Relaxed structures from a DFT study of these cases:
- an O vacancy with added 2 F near the interface of HfO2/SiO2 on Si0.75Ge0.25(001) strained to Si
- an O vacancy near the interface of HfO2/SiO2 on Si0.75Ge0.25(001) strained to Si

They can include metastable forms and reference structures, such as a clean host or a free molecule. Learned potentials proposed many of the starting structures, and made any amorphous part.

A periodic cell (F2Ge22H4Hf33O129Si100), relaxed in r2SCAN:
290
Lattice="10.8885 0 0 0 10.8885 0 1.0626 -0.3853 38.1647" pbc="T T T"
O 2.853 2.769 0.072
O 8.323 8.139 0.121
Si 4.057 3.869 0.217
Si 9.486 9.277 0.196
Si 1.605 1.753 0.323
Si 2.009 7.062 0.288
Si 4.083 9.391 0.266
Si 7.216 6.985 0.398
Si 7.514 1.808 0.48
Si 9.156 3.577 0.475
Ge 2.842 0.06 1.528
Si 0.257 8.145 1.49
Si 8.527 0.058 1.627
Si 5.689 2.781 1.598
Si 3.081 5.512 1.631
Ge 5.6 8.188 1.621
Ge 8.319 5.394 1.723
Ge 0.079 2.761 1.757
Si 4.309 1.378 2.924
Ge 1.571 4.216 2.987
Si 9.824 6.795 2.95
Si 1.535 9.526 2.957
Ge 7.033 9.619 2.959
Si 6.931 4.095 3.121
Si 4.348 6.811 3.098
Si 9.779 1.298 3.164
Ge 2.947 2.739 4.342
Ge 8.418 8.165 4.333
Si 5.628 0.047 4.361
Si 8.36 2.718 4.415
Si 0.217 5.513 4.424
Si 2.926 8.205 4.357
Si 0.274 -0.041 4.453
Si 5.665 5.476 4.496
Si 6.991 1.373 5.741
Si 1.584 6.858 5.743
Si 1.604 1.37 5.785
Si 4.276 4.108 5.767
Si 9.75 4.1 5.766
Si 7.056 6.833 5.802
Si 9.759 9.525 5.759
Si 4.301 9.552 5.754
Si 2.981 0.048 7.149
Ge 8.376 0.011 7.12
Si 0.229 2.734 7.14
Ge 5.625 2.722 7.131
Ge 2.927 5.484 7.144
Si 5.675 8.195 7.145
Si 8.419 5.476 7.15
Ge 0.198 8.154 7.155
Si 9.757 1.377 8.511
Si 1.569 4.101 8.526
Ge 7.013 4.124 8.525
Si 4.341 6.819 8.528
Si 7.027 9.539 8.535
Ge 1.589 9.572 8.528
Si 4.304 1.376 8.571
Si 9.734 6.802 8.572
Si 5.705 0.026 9.902
Si 11.059 0.01 9.898
Ge 8.375 2.705 9.932
Si 2.969 2.799 9.896
Si 11.108 5.442 9.905
Si 5.648 5.466 9.936
Ge 2.985 8.174 9.932
Si 8.381 8.194 9.919
Si 1.572 1.4 11.129
Si 9.732 4.116 11.26
Si 1.57 6.793 11.276
Si 7.012 6.836 11.264
Si 9.716 9.548 11.336
Si 4.395 9.563 11.265
Si 7.011 1.338 11.363
Si 4.332 4.114 11.362
Ge 2.988 0.105 12.493
Ge 11.063 2.659 12.54
Si 11.136 8.178 12.638
Si 2.958 5.538 12.676
Ge 8.396 5.513 12.662
Ge 5.714 8.195 12.726
Si 8.347 -0.017 12.773
Si 5.706 2.721 12.754
Si 1.667 9.586 13.844
Ge 1.574 4.05 13.889
Si 4.296 1.326 14.071
Si 9.765 1.317 14.057
Si 7.09 4.127 14.102
Si 9.815 6.86 14.065
Si 4.223 6.963 14.129
Ge 7.047 9.537 14.332
F 4.362 4.125 14.96
Si 10.955 5.205 15.243
Si 0.526 0.132 15.261
Si 2.629 2.462 15.255
Si 8.743 2.98 15.332
Si 5.413 5.331 15.275
Si 3.267 8.786 15.352
Si 5.07 10.421 15.397
Si 8.381 7.931 15.603
O 1.551 1.314 15.706
O 9.85 4.105 15.825
F 7.239 6.805 15.872
H 0.834 5.821 16.348
O 8.157 2.229 16.663
O 2.957 3.162 16.676
O 11.165 10.197 16.668
H 5.321 -0.039 16.803
O 2.48 8.653 16.82
O 5.26 5.524 16.888
O 8.953 8.136 17.128
Si 1.284 9.383 17.669
O 6.416 3.53 18.065
Si 7.827 2.735 18.166
Si 2.558 3.4 18.201
O 10.035 5.947 18.163
O 1.032 3.993 18.287
Si 5.317 4.7 18.272
Si 9.812 7.536 18.383
O 11.248 8.283 18.424
O 9.176 3.517 18.661
O 3.8 4.324 18.742
Si 10.465 4.521 18.829
O 1.981 10.341 18.773
O 2.7 2 18.97
O 7.457 1.501 19.12
O 5.961 5.587 19.463
Si 2.04 0.759 19.737
O 9 7.763 19.796
O 11.4 1.223 20.061
O 6.619 10.084 20.147
Si 7.488 0.557 20.42
O 10.677 4.769 20.401
O 9.073 0.241 20.648
Si 6.365 5.186 20.982
O 2.859 0.49 21.097
Si 10.348 1.013 21.241
O 7.801 4.522 21.269
Si 9.176 7.995 21.397
Hf 5.97 8.8 21.476
O 5.251 4.153 21.589
O 6.356 6.658 21.687
O 7.012 1.235 21.801
O 3.218 5.743 21.836
O 10.351 8.949 21.762
Hf 9.688 4.455 22.012
O 10.01 2.412 22.07
O 4.124 8.218 22.056
O 9.292 6.58 22.245
O 7.83 8.575 22.214
O 2.831 3.119 22.338
O 1.524 7.686 22.328
Si 3.861 4.35 22.359
O 11.003 0.27 22.527
Si 2.988 7.172 22.543
O 5.366 10.269 22.745
Hf 3.121 1.012 22.985
O 11.271 4.808 23.318
Hf 0.668 9.223 23.306
Hf 7.56 6.631 23.501
O 2.558 9.931 23.49
Hf 6.552 0.847 23.697
O 4.881 1.954 23.758
O 1.561 1.801 23.912
O 3.818 4.587 24.016
O 6.449 4.999 23.981
Hf 10.408 1.527 24.141
O 8.838 4.859 24.12
O 8.383 1.974 24.165
O 3.327 7.191 24.218
O 5.86 7.606 24.215
Hf 1.823 3.817 24.344
Hf 4.422 9.177 24.297
O 11.44 7.815 24.837
Hf 10.411 6.021 24.906
O 10.611 10.588 24.912
O 8.712 7.445 24.955
Hf 5.019 5.91 25.149
O 6.2 10.141 25.056
O 3.695 0.333 25.223
Hf 7.481 3.598 25.177
O 10.976 3.07 25.43
O 1.362 5.469 25.638
O 6.562 1.662 25.713
Hf 4.525 2.191 25.894
O 2.697 2.999 26.067
O 5.569 4.002 26.094
Hf 2.139 7.306 26.178
O 3.7 8.762 26.2
O 6.684 6.257 26.486
O 3.743 6.011 26.675
O 8.58 9.757 26.691
O 9.768 5.981 26.778
Hf 6.795 -0.257 26.921
Hf 8.278 7.576 26.949
O 1.434 0.763 27.015
O 1.263 9.107 27.036
Hf 10.499 10.403 26.962
O 7.978 3.744 27.068
Hf 2.999 10.462 27.07
O 9.904 1.438 27.193
Hf 0.921 2.703 27.325
O 4.676 0.872 27.517
O 6.473 8.8 27.717
Hf 6.493 4.903 28.056
O 1.93 6.892 28.238
O 9.957 7.936 28.182
O 7.25 1.119 28.354
O 10.371 3.9 28.366
Hf 8.859 2.482 28.539
O 2.224 3.778 28.484
O 4.889 3.649 28.61
Hf 3.362 5.458 28.657
O 8.004 6.162 28.714
Hf 9.936 5.841 28.916
O 5.208 6.371 29.011
O 2.752 9.709 29.03
O 10.601 10.321 29.043
Hf 0.817 8.498 29.142
Hf 5.583 1.865 29.366
O 0.908 1.854 29.509
Hf 5.751 8.312 29.55
O 7.283 3.457 29.564
O 5.396 10.468 29.821
O 3.714 1.492 30.056
O 11.051 6.923 30.276
O 9.262 1.869 30.434
Hf 2.343 2.953 30.362
O 2.893 5.096 30.544
O 7.369 8.191 30.525
Hf 10.885 0.478 30.749
Hf 3.593 10.347 30.681
O 9.521 4.655 30.894
O 4.385 8.452 31.045
O 0.904 9.347 31.05
O 5.836 2.491 31.395
Hf 7.914 3.23 31.554
O 1.933 0.843 31.761
O 1.038 3.673 31.81
Si 10.56 4.49 32.112
Si 7.695 8.391 32.095
O 3.485 3.363 32.233
O 7.058 4.917 32.224
Hf 11.149 7.853 32.301
O 9.864 0.081 32.438
O 2.377 7.196 32.417
O 9.156 7.83 32.364
O 7.445 9.939 32.465
Hf 2.496 5.168 32.618
Si 4.818 2.585 32.671
O 7.787 1.692 32.788
O 11.217 5.798 32.782
O 6.482 7.578 32.909
O 3.198 9.822 32.857
O 4.251 1.1 33.041
Si 8.39 0.232 33.078
Si 2.736 0.461 33.148
O 4.708 5.927 33.096
Hf 4.039 7.935 33.116
O 9.736 3.57 33.207
Si 6.358 5.924 33.242
O 5.432 3.307 33.999
O 11.189 8.71 34.088
O 1.913 0.767 34.465
O 2.423 5.173 34.579
O 8.244 0.046 34.701
O 7.173 5.826 34.653
Si 9.963 3.419 34.869
O 3.4 7.589 34.972
O 11.492 2.871 35.202
O 8.772 2.491 35.41
O 9.626 4.9 35.409
O 9.249 7.458 35.391
O 3.475 2.536 35.475
Si 5.103 2.788 35.527
Si 10.748 8.126 35.518
Si 1.944 1.954 35.58
Si 8.478 6.048 35.608
Si 2.424 6.427 35.598
Si 7.79 1.224 35.709
O 6.178 1.552 35.665
O 11.806 6.958 35.88
O 5.442 3.788 36.773
O 10.813 9.205 36.762
O 1.853 1.266 37.044
O 2.839 5.853 37.066
O 7.869 5.974 37.111
O 8.118 0.758 37.212
H 5.798 9.575 37.222
H 10.72 3.63 37.324
O 4.032 7.906 37.957

A periodic cell (F2Ge22H4Hf33O129Si100), relaxed in r2SCAN:
290
Lattice="10.8885 0 0 0 10.8885 0 1.0626 -0.3853 38.1647" pbc="T T T"
O 2.821 2.781 0.086
O 8.288 8.153 0.132
Si 4.029 3.876 0.23
Si 9.456 9.285 0.206
Si 1.574 1.763 0.333
Si 1.977 7.071 0.298
Si 4.045 9.405 0.283
Si 7.184 6.995 0.405
Si 7.483 1.817 0.491
Si 9.12 3.587 0.489
Ge 2.803 0.07 1.546
Si 0.221 8.15 1.503
Si 8.493 0.066 1.639
Si 5.655 2.786 1.612
Si 3.048 5.521 1.643
Ge 5.563 8.194 1.63
Ge 8.279 5.404 1.738
Ge 10.932 2.768 1.767
Si 4.27 1.389 2.94
Ge 1.532 4.227 2.997
Si 9.783 6.804 2.964
Si 1.493 9.536 2.974
Ge 6.993 9.629 2.968
Si 6.89 4.105 3.138
Si 4.31 6.822 3.113
Si 9.741 1.309 3.178
Ge 8.375 8.175 4.345
Si 5.586 0.054 4.374
Si 8.318 2.727 4.431
Ge 2.905 2.751 4.355
Si 0.174 5.521 4.436
Si 2.884 8.213 4.373
Si 0.23 -0.031 4.472
Si 5.622 5.485 4.516
Si 1.561 1.385 5.8
Si 6.946 1.379 5.756
Si 4.227 4.118 5.786
Si 9.706 4.111 5.781
Si 7.014 6.846 5.819
Si 1.535 6.868 5.758
Si 9.708 9.535 5.774
Si 4.256 9.563 5.769
Ge 8.323 0.015 7.142
Ge 5.579 2.727 7.145
Si 2.935 0.06 7.163
Si 11.069 2.745 7.158
Ge 2.871 5.492 7.162
Si 8.379 5.489 7.168
Si 5.63 8.208 7.161
Ge 11.034 8.163 7.169
Si 9.708 1.383 8.525
Ge 6.968 4.132 8.533
Si 4.285 6.834 8.535
Ge 1.529 9.591 8.534
Si 4.261 1.382 8.591
Si 1.507 4.117 8.554
Si 9.686 6.817 8.599
Si 6.973 9.546 8.568
Si 5.654 0.035 9.942
Si 10.998 0.015 9.919
Ge 8.331 2.716 9.941
Si 2.91 2.799 9.905
Si 5.594 5.476 9.932
Si 11.054 5.466 9.949
Ge 2.928 8.198 9.93
Si 8.327 8.199 9.954
Si 1.514 1.406 11.146
Si 9.664 4.128 11.289
Si 1.526 6.842 11.3
Si 6.939 6.832 11.28
Si 4.316 9.573 11.29
Si 6.986 1.35 11.387
Si 4.274 4.125 11.351
Si 9.658 9.56 11.371
Ge 2.903 0.104 12.533
Ge 11.018 2.679 12.553
Si 5.631 2.726 12.739
Ge 8.27 5.474 12.696
Si 2.924 5.558 12.67
Ge 5.609 8.169 12.732
Si 11.071 8.19 12.684
Si 8.295 -0.008 12.823
Ge 1.529 4.115 13.869
Si 1.588 9.613 13.929
Si 9.701 6.829 14.047
Si 4.264 1.342 14.062
Si 9.761 1.335 14.082
Si 6.944 4.072 14.164
Si 4.154 6.913 14.183
Ge 6.921 9.495 14.315
Si 2.657 2.575 15.198
Si 10.881 5.226 15.236
Si 8.694 2.967 15.334
Si 0.543 0.238 15.37
Si 5.7 5.671 15.419
Si 3.211 8.778 15.385
F 9.647 9.532 15.423
Si 4.999 10.428 15.408
Si 8.62 8.273 15.55
O 1.561 1.48 15.668
O 9.781 4.118 15.81
F 6.924 6.691 15.798
H 0.757 5.848 16.337
O 3.089 3.333 16.571
O 8.178 2.185 16.676
H 5.274 -0.033 16.81
O 5.09 5.405 16.902
O 2.464 8.649 16.872
O 0.489 10.489 16.889
O 8.766 7.933 17.157
Si 1.307 9.4 17.76
O 6.498 3.564 18.044
Si 2.606 3.331 18.116
Si 7.873 2.715 18.174
O 1.088 3.938 18.247
O 10.079 5.897 18.201
Si 5.311 4.628 18.301
O 11.147 8.3 18.326
Si 9.756 7.475 18.369
O 2.683 1.825 18.685
O 9.245 3.455 18.666
O 3.842 4.147 18.82
Si 10.531 4.466 18.831
O 2.022 10.163 19.002
O 7.446 1.511 19.142
O 5.932 5.565 19.467
Si 2.107 0.731 19.717
O 8.997 7.72 19.81
O 0.607 1.267 20.075
O 6.686 10.075 20.154
Si 7.549 0.551 20.425
O 10.754 4.7 20.404
O 9.149 0.268 20.59
Si 6.39 5.187 20.979
O 2.99 0.623 21.06
Si 10.41 1.032 21.223
O 7.838 4.532 21.24
Si 9.203 7.985 21.4
Hf 6.011 8.806 21.483
O 5.293 4.154 21.618
O 6.391 6.662 21.677
O 10.374 8.951 21.749
O 7.1 1.208 21.823
O 3.267 5.762 21.833
Hf 9.723 4.458 22.003
O 10.041 2.412 22.071
O 4.158 8.237 22.055
O 7.866 8.569 22.23
O 9.332 6.576 22.255
O 1.559 7.698 22.315
O 2.853 3.152 22.355
Si 3.897 4.37 22.372
O 11.05 0.276 22.509
Si 3.023 7.189 22.538
O 5.407 10.28 22.748
Hf 3.161 1.044 22.978
O 11.294 4.816 23.318
Hf 0.7 9.233 23.29
Hf 7.587 6.638 23.504
O 2.591 9.959 23.456
Hf 6.588 0.852 23.71
O 4.917 1.968 23.76
O 1.589 1.815 23.908
O 3.844 4.609 24.027
O 6.474 5.012 23.99
Hf 10.439 1.538 24.127
O 8.863 4.864 24.122
O 8.413 1.987 24.178
O 3.351 7.212 24.214
O 5.886 7.619 24.21
Hf 1.849 3.831 24.346
Hf 4.444 9.196 24.292
O 11.466 7.828 24.825
Hf 10.432 6.033 24.903
O 10.635 10.599 24.902
O 8.733 7.453 24.958
O 6.222 10.15 25.064
O 3.719 0.344 25.223
Hf 7.507 3.609 25.183
Hf 5.045 5.929 25.155
O 10.999 3.075 25.428
O 1.382 5.482 25.638
O 6.588 1.672 25.723
Hf 4.549 2.204 25.898
O 2.721 3.01 26.069
O 5.592 4.015 26.101
Hf 2.158 7.319 26.177
O 3.717 8.777 26.195
O 6.701 6.273 26.494
O 3.761 6.027 26.677
O 8.602 9.767 26.693
O 9.79 5.994 26.778
Hf 6.819 -0.246 26.93
O 1.454 0.774 27.013
Hf 8.299 7.586 26.953
O 1.28 9.119 27.034
Hf 10.521 10.419 26.956
O 7.998 3.758 27.076
Hf 3.019 10.475 27.069
O 9.922 1.451 27.2
Hf 0.936 2.713 27.323
O 4.692 0.885 27.522
O 6.491 8.814 27.726
Hf 6.509 4.913 28.06
O 1.944 6.903 28.238
O 9.973 7.944 28.188
O 7.266 1.129 28.364
O 10.389 3.911 28.37
Hf 8.876 2.493 28.545
O 2.238 3.788 28.485
O 4.902 3.662 28.615
Hf 3.376 5.469 28.658
O 8.022 6.171 28.716
Hf 9.954 5.852 28.918
O 5.221 6.383 29.016
O 2.768 9.721 29.031
O 10.617 10.332 29.04
Hf 0.832 8.51 29.144
Hf 5.595 1.877 29.372
O 0.919 1.864 29.511
O 7.294 3.466 29.57
Hf 5.758 8.325 29.554
O 5.405 10.483 29.829
O 3.723 1.506 30.06
O 11.066 6.935 30.28
O 9.275 1.881 30.441
Hf 2.35 2.966 30.364
O 2.9 5.11 30.544
O 7.374 8.2 30.53
Hf 10.893 0.487 30.75
Hf 3.601 10.361 30.685
O 9.529 4.667 30.897
O 4.393 8.467 31.052
O 0.914 9.359 31.052
O 5.842 2.505 31.403
Hf 7.922 3.242 31.559
O 1.94 0.855 31.764
O 1.044 3.687 31.814
Si 10.566 4.503 32.116
Si 7.7 8.4 32.099
O 3.49 3.377 32.234
O 7.061 4.927 32.229
Hf 11.153 7.867 32.305
O 9.871 0.088 32.439
O 2.38 7.211 32.423
O 9.16 7.838 32.366
O 7.451 9.948 32.47
Hf 2.502 5.182 32.62
Si 4.821 2.6 32.677
O 7.795 1.701 32.789
O 11.222 5.811 32.786
O 6.486 7.588 32.914
O 3.202 9.836 32.864
O 4.252 1.115 33.048
Si 8.397 0.241 33.081
O 4.709 5.94 33.097
Hf 4.041 7.949 33.123
Si 2.739 0.474 33.153
O 9.738 3.585 33.212
Si 6.358 5.934 33.244
O 5.426 3.322 34.009
O 11.181 8.723 34.095
O 1.909 0.779 34.467
O 2.423 5.185 34.582
O 8.246 0.059 34.705
O 7.167 5.834 34.658
Si 9.958 3.432 34.875
O 3.4 7.598 34.979
O 11.486 2.884 35.209
O 8.766 2.503 35.413
O 9.619 4.911 35.416
O 9.24 7.467 35.397
O 3.468 2.542 35.483
Si 5.095 2.797 35.535
Si 10.739 8.136 35.523
Si 1.935 1.963 35.586
Si 8.47 6.057 35.614
Si 2.42 6.437 35.602
Si 7.784 1.235 35.712
O 6.172 1.562 35.665
O 11.801 6.97 35.881
O 5.427 3.79 36.788
O 10.795 9.209 36.773
O 1.835 1.274 37.048
O 2.824 5.862 37.072
O 7.854 5.981 37.115
O 8.103 0.771 37.216
H 5.76 9.594 37.241
H 10.681 3.639 37.337
O 3.991 7.923 37.972

A periodic cell (F2Ge22H4Hf33O129Si100, charge +1, net moment 1 μB), relaxed in r2SCAN:
290
Lattice="10.8885 0 0 0 10.8885 0 1.0626 -0.3853 38.1647" pbc="T T T"
O 2.822 2.785 0.11
Si 4.031 3.88 0.218
O 8.291 8.156 0.156
Si 9.459 9.288 0.193
Si 1.572 1.768 0.323
Si 1.98 7.07 0.281
Si 4.05 9.41 0.27
Si 7.188 6.994 0.394
Si 7.485 1.819 0.474
Si 9.125 3.591 0.476
Ge 2.805 0.072 1.546
Si 0.227 8.154 1.498
Si 8.495 0.071 1.635
Si 5.66 2.79 1.607
Si 3.049 5.524 1.641
Ge 5.566 8.197 1.63
Ge 8.283 5.401 1.739
Ge 10.929 2.773 1.77
Si 4.273 1.393 2.928
Si 9.788 6.806 2.95
Ge 1.534 4.23 2.987
Si 1.494 9.538 2.968
Ge 6.996 9.633 2.957
Si 6.891 4.106 3.134
Si 4.31 6.825 3.107
Si 9.739 1.312 3.175
Ge 8.378 8.176 4.346
Si 5.587 0.057 4.376
Si 8.318 2.73 4.434
Ge 2.908 2.753 4.359
Si 0.171 5.52 4.438
Si 2.884 8.216 4.373
Si 0.232 -0.029 4.471
Si 5.622 5.488 4.514
Si 1.562 1.386 5.798
Si 6.948 1.38 5.753
Si 4.231 4.121 5.782
Si 9.706 4.111 5.78
Si 7.015 6.847 5.814
Si 1.536 6.867 5.751
Si 9.711 9.536 5.769
Si 4.257 9.565 5.766
Ge 8.323 0.013 7.148
Si 2.936 0.06 7.167
Ge 5.581 2.728 7.153
Si 11.071 2.747 7.162
Ge 2.871 5.491 7.169
Si 8.378 5.49 7.172
Si 5.632 8.21 7.163
Ge 11.035 8.164 7.175
Si 9.709 1.384 8.522
Ge 6.97 4.134 8.534
Si 4.288 6.835 8.531
Ge 1.531 9.591 8.533
Si 4.261 1.382 8.592
Si 1.507 4.116 8.556
Si 9.685 6.817 8.599
Si 6.973 9.544 8.569
Si 5.655 0.036 9.948
Si 10.997 0.015 9.928
Si 2.911 2.799 9.913
Si 5.595 5.477 9.943
Ge 2.929 8.197 9.939
Ge 8.332 2.714 9.952
Si 11.055 5.466 9.954
Si 8.328 8.199 9.96
Si 1.516 1.405 11.146
Si 9.664 4.13 11.29
Si 1.527 6.841 11.303
Si 6.941 6.833 11.284
Si 4.319 9.57 11.291
Si 6.984 1.349 11.392
Si 4.274 4.125 11.357
Si 9.656 9.559 11.374
Ge 2.901 0.102 12.546
Ge 11.02 2.677 12.566
Si 5.632 2.727 12.749
Ge 8.268 5.469 12.71
Si 2.925 5.558 12.679
Ge 5.612 8.17 12.745
Si 11.07 8.187 12.691
Si 8.293 -0.01 12.831
Ge 1.526 4.119 13.873
Si 1.586 9.608 13.931
Si 4.263 1.343 14.067
Si 9.759 1.331 14.084
Si 9.7 6.827 14.051
Si 6.942 4.07 14.175
Si 4.152 6.916 14.189
Ge 6.92 9.499 14.325
Si 2.652 2.578 15.21
Si 10.881 5.227 15.25
Si 8.693 2.96 15.349
Si 0.54 0.232 15.382
Si 5.698 5.673 15.434
Si 3.208 8.78 15.397
F 9.649 9.531 15.407
Si 4.999 10.435 15.42
Si 8.624 8.274 15.562
O 1.556 1.477 15.659
O 9.782 4.114 15.803
F 6.925 6.694 15.791
H 0.762 5.85 16.344
O 3.083 3.337 16.575
O 8.18 2.174 16.68
H 5.279 -0.024 16.819
O 5.081 5.414 16.907
O 2.461 8.647 16.874
O 0.487 10.479 16.89
O 8.771 7.936 17.159
Si 1.306 9.396 17.774
O 6.497 3.569 18.014
Si 2.602 3.331 18.127
Si 7.867 2.714 18.182
O 1.084 3.94 18.244
O 10.076 5.892 18.19
Si 5.312 4.628 18.307
O 11.148 8.292 18.326
Si 9.756 7.469 18.381
O 2.68 1.822 18.68
O 9.242 3.455 18.658
O 3.842 4.145 18.82
Si 10.527 4.466 18.838
O 2.025 10.165 19.001
O 7.425 1.519 19.146
O 5.94 5.559 19.466
Si 2.109 0.732 19.726
O 8.992 7.715 19.81
O 0.609 1.267 20.074
O 6.684 10.073 20.15
Si 7.545 0.549 20.427
O 10.75 4.706 20.405
O 9.149 0.276 20.568
Si 6.394 5.187 20.985
O 2.997 0.622 21.06
Si 10.406 1.033 21.22
O 7.841 4.527 21.234
Si 9.202 7.986 21.402
Hf 6.009 8.809 21.489
O 5.293 4.154 21.615
O 6.396 6.664 21.674
O 10.379 8.95 21.733
O 7.106 1.202 21.827
O 3.268 5.76 21.829
Hf 9.72 4.458 22.011
O 4.157 8.235 22.045
O 10.038 2.414 22.065
O 7.868 8.574 22.231
O 9.33 6.577 22.254
O 1.559 7.697 22.309
O 2.856 3.15 22.353
Si 3.897 4.369 22.371
O 11.038 0.273 22.506
Si 3.023 7.188 22.534
O 5.401 10.283 22.749
Hf 3.164 1.044 22.983
O 11.296 4.816 23.316
Hf 0.699 9.23 23.285
Hf 7.587 6.643 23.508
O 2.588 9.958 23.452
Hf 6.588 0.852 23.715
O 4.919 1.97 23.762
O 1.587 1.814 23.902
O 3.844 4.609 24.026
O 6.474 5.014 23.987
Hf 10.437 1.536 24.127
O 8.863 4.863 24.118
O 8.412 1.989 24.176
O 3.351 7.213 24.21
O 5.885 7.622 24.205
Hf 1.849 3.83 24.343
Hf 4.441 9.197 24.292
O 11.466 7.826 24.82
Hf 10.433 6.032 24.903
O 10.635 10.598 24.9
O 8.735 7.454 24.958
O 6.219 10.15 25.064
O 3.717 0.345 25.219
Hf 7.506 3.61 25.182
Hf 5.044 5.93 25.153
O 10.999 3.076 25.425
O 1.382 5.481 25.637
O 6.588 1.671 25.724
Hf 4.549 2.206 25.899
O 2.719 3.009 26.066
O 5.592 4.017 26.098
Hf 2.157 7.319 26.174
O 3.715 8.777 26.193
O 6.701 6.272 26.49
O 3.761 6.028 26.675
O 8.601 9.767 26.691
O 9.789 5.991 26.777
Hf 6.818 -0.249 26.93
O 1.451 0.775 27.012
Hf 8.297 7.586 26.953
O 1.278 9.118 27.031
Hf 10.519 10.419 26.952
O 7.996 3.757 27.076
Hf 3.017 10.476 27.065
O 9.92 1.451 27.196
Hf 0.934 2.714 27.319
O 4.689 0.885 27.52
O 6.493 8.809 27.724
Hf 6.506 4.913 28.057
O 1.939 6.9 28.235
O 9.972 7.941 28.187
O 7.264 1.126 28.365
O 10.387 3.909 28.37
Hf 8.873 2.491 28.541
O 2.237 3.786 28.484
O 4.9 3.658 28.611
Hf 3.373 5.468 28.653
O 8.021 6.168 28.715
Hf 9.952 5.851 28.913
O 5.219 6.38 29.015
O 2.766 9.716 29.025
O 10.615 10.331 29.038
Hf 0.831 8.509 29.138
Hf 5.592 1.874 29.367
O 0.917 1.862 29.513
O 7.291 3.463 29.568
Hf 5.758 8.321 29.551
O 5.4 10.475 29.824
O 3.723 1.501 30.064
O 11.062 6.936 30.282
O 9.27 1.878 30.441
Hf 2.349 2.963 30.36
O 2.897 5.11 30.543
O 7.375 8.198 30.53
Hf 10.891 0.486 30.745
Hf 3.596 10.356 30.678
O 9.525 4.663 30.9
O 0.918 9.359 31.049
O 4.391 8.462 31.053
O 5.844 2.498 31.403
Hf 7.919 3.238 31.552
O 1.939 0.855 31.766
O 1.045 3.687 31.813
Si 10.566 4.502 32.114
Si 7.698 8.402 32.098
O 3.49 3.377 32.233
O 7.062 4.924 32.232
Hf 11.15 7.864 32.291
O 9.871 0.085 32.44
O 2.378 7.211 32.424
O 9.158 7.841 32.374
O 7.446 9.95 32.471
Hf 2.5 5.182 32.609
Si 4.821 2.598 32.672
O 7.798 1.705 32.801
O 11.22 5.81 32.787
O 6.486 7.588 32.915
O 3.206 9.836 32.867
Si 8.397 0.241 33.077
O 4.251 1.12 33.065
O 4.708 5.938 33.098
Hf 4.042 7.949 33.112
Si 2.74 0.473 33.151
O 9.744 3.583 33.216
Si 6.357 5.934 33.239
O 5.426 3.324 34.007
O 11.19 8.717 34.092
O 1.911 0.778 34.47
O 2.417 5.18 34.58
O 8.248 0.056 34.705
O 7.166 5.834 34.659
Si 9.96 3.431 34.87
O 3.403 7.598 34.981
O 11.486 2.885 35.221
O 8.774 2.503 35.428
O 9.62 4.908 35.425
O 9.244 7.466 35.409
O 3.469 2.543 35.501
Si 5.095 2.797 35.524
Si 10.745 8.131 35.514
Si 1.936 1.965 35.578
Si 8.472 6.055 35.604
Si 2.422 6.437 35.589
Si 7.786 1.235 35.701
O 6.174 1.567 35.674
O 11.807 6.974 35.9
O 5.426 3.791 36.786
O 10.793 9.211 36.77
O 1.833 1.278 37.05
O 2.831 5.858 37.066
O 7.856 5.982 37.114
O 8.099 0.766 37.214
H 5.765 9.601 37.233
H 10.703 3.662 37.338
O 3.998 7.925 37.977
